Relaxed structures from a DFT study of gaseous BMe3(NCMe); name: (acetonitrile)trimethylboron

They can include metastable forms and fragments. An ion may have rearranged or come apart. Learned potentials proposed many of the starting structures.

The neutral form of BMe3(NCMe) (1 B, 5 C, 12 H and 1 N atoms, singlet), relaxed in ωB97X-D3(BJ):
19
pbc="F F F"
B 0.1 -0.83 0.301
C 1.68 -1.125 0.105
H 2.327 -0.445 0.688
H 1.899 -2.148 0.456
H 2.006 -1.075 -0.949
C -0.38 -0.746 1.846
H 0.234 -0.06 2.457
H -1.436 -0.442 1.96
H -0.288 -1.746 2.304
C -0.87 -1.708 -0.655
H -1.933 -1.42 -0.581
H -0.584 -1.668 -1.721
H -0.807 -2.767 -0.35
C -0.38 3.158 -1.144
C -0.216 1.793 -0.649
N -0.089 0.727 -0.262
H 0.592 3.546 -1.48
H -1.085 3.161 -1.987
H -0.769 3.797 -0.34

The cation of BMe3(NCMe) (1 B, 5 C, 12 H and 1 N atoms, charge +1, doublet), relaxed in ωB97X-D3(BJ):
19
pbc="F F F"
B 0.491 0.024 -0.642
C 2.028 0.062 -0.315
H 2.293 0.529 0.644
H 2.606 0.54 -1.119
H 2.365 -0.992 -0.265
C -0.159 -0.412 -2.005
H -0.001 -1.505 -2.093
H 0.345 0.05 -2.866
H -1.242 -0.237 -2.086
C 0.055 2.037 -0.644
H 0.431 2.315 0.345
H -1.03 2.001 -0.785
H 0.652 2.352 -1.504
C -1.734 -1.292 2.608
C -0.967 -0.799 1.477
N -0.362 -0.414 0.586
H -2.785 -0.987 2.496
H -1.668 -2.391 2.628
H -1.318 -0.88 3.539

The anion of BMe3(NCMe) (1 B, 5 C, 12 H and 1 N atoms, charge -1, doublet), relaxed in ωB97X-D3(BJ):
19
pbc="F F F"
B -0.029 -0.619 0.421
C 1.236 -1.469 -0.19
H 2.192 -0.923 -0.079
H 1.349 -2.444 0.325
H 1.109 -1.678 -1.27
C 0.203 -0.273 2.01
H 1.136 0.3 2.178
H -0.628 0.325 2.432
H 0.278 -1.2 2.611
C -1.445 -1.421 0.196
H -2.313 -0.848 0.577
H -1.637 -1.632 -0.874
H -1.438 -2.395 0.724
C 0.005 2.767 -1.763
C 0.377 1.394 -1.233
N -0.156 0.766 -0.341
H 0.86 3.456 -1.661
H -0.233 2.705 -2.838
H -0.867 3.19 -1.223

The neutral form of BMe2(NCMe) (1 B, 4 C, 9 H and 1 N atoms, doublet), relaxed in ωB97X-D3(BJ):
15
pbc="F F F"
B 0.69 0.061 0.528
C 1.212 -1.265 1.216
H 2.316 -1.274 1.228
H 0.9 -1.3 2.274
H 0.867 -2.188 0.725
C 1.067 1.493 1.087
H 2.164 1.611 1.117
H 0.725 1.599 2.132
H 0.648 2.325 0.503
C -2.16 -0.209 -2.051
C -0.722 -0.116 -1.657
N -0.142 -0.035 -0.602
H -2.417 0.63 -2.715
H -2.328 -1.137 -2.619
H -2.82 -0.195 -1.167

The cation of BMe2(NCMe) (1 B, 4 C, 9 H and 1 N atoms, charge +1, singlet), relaxed in ωB97X-D3(BJ):
15
pbc="F F F"
B 0.722 0.271 0.698
C 1.371 -0.914 1.443
H 2.334 -0.641 1.897
H 0.69 -1.168 2.282
H 1.481 -1.83 0.844
C 0.975 1.788 0.818
H 1.747 2.033 0.06
H 1.409 2.055 1.792
H 0.105 2.426 0.602
C -2.148 -0.798 -2.074
C -1.139 -0.422 -1.102
N -0.344 -0.127 -0.333
H -2.238 -0.003 -2.829
H -1.858 -1.747 -2.549
H -3.108 -0.923 -1.549

The anion of BMe2(NCMe) (1 B, 4 C, 9 H and 1 N atoms, charge -1, singlet), relaxed in ωB97X-D3(BJ):
15
pbc="F F F"
B 0.65 0.052 0.396
C 1.135 -1.267 1.189
H 2.234 -1.264 1.335
H 0.695 -1.325 2.204
H 0.87 -2.195 0.656
C 1.004 1.488 1.042
H 2.097 1.605 1.181
H 0.555 1.611 2.047
H 0.655 2.325 0.414
C -2.05 -0.2 -1.916
C -0.517 -0.129 -1.943
N 0.004 -0.043 -0.797
H -2.47 0.636 -2.505
H -2.388 -1.126 -2.417
H -2.474 -0.168 -0.886
